Relaxed crystal structures

Hg(SCN)Cl (Pnma), relaxed in r2SCAN+rVV10:
{"group": "Pnma", "cell": {"a": 10.428, "b": 4.044, "c": 9.983}, "sites": [["Hg", "4c", 0.1394, 0.25, 0.0991], ["C", "4c", 0.3536, 0.25, 0.8853], ["N", "4c", 0.3517, 0.25, 0.7681], ["S", "4c", 0.3654, 0.25, 0.0503], ["Cl", "4c", 0.4113, 0.25, 0.3747]]}

Hg(SCN)2 (C2/m), relaxed in r2SCAN+rVV10:
{"group": "C2/m", "cell": {"a": 10.731, "b": 3.948, "c": 6.333, "beta": 93.9}, "sites": [["Hg", "2a", 0, 0, 0], ["S", "4i", 0.1294, 0, 0.331], ["C", "4i", 0.2647, 0, 0.2226], ["N", "4i", 0.3624, 0, 0.1507]]}

CaI3(SCN) (Pmn21), relaxed in r2SCAN+rVV10:
{"group": "Pmn2_1", "cell": {"a": 4.309, "b": 10.465, "c": 9.337}, "sites": [["Ca", "2a", 0, 0.1769, 0], ["N", "2a", 0, 0.1052, 0.2356], ["C", "2a", 0, 0.0637, 0.3517], ["S", "2a", 0, 0.01, 0.5165], ["I", "2a", 0.5, 0.3745, 0.1501], ["I", "2a", 0.5, 0.3337, 0.4499], ["I", "2a", 0.5, 0.2973, 0.7773]]}

MgI3(SCN) (Pmn21), relaxed in r2SCAN+rVV10:
{"group": "Pmn2_1", "cell": {"a": 4.098, "b": 10.509, "c": 9.841}, "sites": [["Mg", "2a", 0, 0.1627, 0], ["N", "2a", 0, 0.0865, 0.1874], ["C", "2a", 0, 0.0455, 0.2972], ["S", "2a", 0, -0.0042, 0.4544], ["I", "2a", 0.5, 0.3482, 0.0251], ["I", "2a", 0.5, 0.3246, 0.4036], ["I", "2a", 0.5, 0.3247, 0.6821]]}

CaI3(SCN) (Pmn21), relaxed in r2SCAN:
{"group": "Pmn2_1", "cell": {"a": 4.375, "b": 10.871, "c": 9.373}, "sites": [["Ca", "2a", 0, 0.1766, 0], ["N", "2a", 0, 0.1025, 0.233], ["C", "2a", 0, 0.0593, 0.347], ["S", "2a", 0, 0.0036, 0.5094], ["I", "2a", 0.5, 0.3666, 0.1525], ["I", "2a", 0.5, 0.3292, 0.4528], ["I", "2a", 0.5, 0.2971, 0.7796]]}

CaI3(SCN) (P21/m), relaxed in r2SCAN+rVV10:
{"group": "P2_1/m", "cell": {"a": 9.215, "b": 4.43, "c": 12.515, "beta": 116.87}, "sites": [["Ca", "2e", 0.784, 0.25, 0.9834], ["N", "2e", 0.6285, 0.25, 0.084], ["C", "2e", 0.5318, 0.25, 0.12], ["S", "2e", 0.3958, 0.25, 0.1708], ["I", "2e", 1.0135, 0.75, 0.161], ["I", "2e", 0.8236, 0.75, 0.3584], ["I", "2e", 0.6548, 0.75, 0.4877]]}

CaI3(SCN) (P21), relaxed in r2SCAN+rVV10:
{"group": "P2_1", "cell": {"a": 9.786, "b": 4.4, "c": 11.16, "beta": 109.22}, "sites": [["Ca", "2a", 0.799, 0.25, 1.0131], ["N", "2a", 0.618, 0.2488, 0.1067], ["C", "2a", 0.506, 0.2496, 0.1231], ["S", "2a", 0.3509, 0.251, 0.1501], ["I", "2a", 1.0113, 0.7492, 0.1698], ["I", "2a", 0.8655, 0.7386, 0.4861], ["I", "2a", 0.6254, 0.0663, 0.492]]}

CaI3(SCN) (P-1), relaxed in r2SCAN+rVV10:
{"group": "P-1", "cell": {"a": 4.421, "b": 9.672, "c": 11.11, "alpha": 69.09, "beta": 87.13, "gamma": 89.85}, "sites": [["Ca", "2i", 0.2396, 0.2907, 0.5189], ["C", "2i", 0.2379, 0.9088, 0.6199], ["N", "2i", 0.2353, 0.0341, 0.607], ["S", "2i", 0.2415, 0.7313, 0.6443], ["I", "1a", 0, 0, 0], ["I", "1c", 0, 0.5, 0], ["I", "2i", 0.2811, 0.6234, 0.3198], ["I", "2i", 0.3112, 0.2173, 0.0788]]}
